Relaxed crystal structures

V2Pd3 (I4/mmm), relaxed in r2SCAN:
{"group": "I4/mmm", "cell": {"a": 2.754, "c": 19.197}, "sites": [["V", "4e", 0, 0, 0.3997], ["Pd", "2a", 0, 0, 0], ["Pd", "4e", 0, 0, 0.1955]]}
